Relaxed crystal structures

MgSb2 (C2/m), relaxed in r2SCAN+rVV10:
{"group": "C2/m", "cell": {"a": 12.027, "b": 3.248, "c": 10.012, "beta": 124.35}, "sites": [["Mg", "4i", 0.2372, 0, 0.14], ["Sb", "4i", 0.1379, 0, 0.5602], ["Sb", "4i", 0.4872, 0, 0.1377]]}
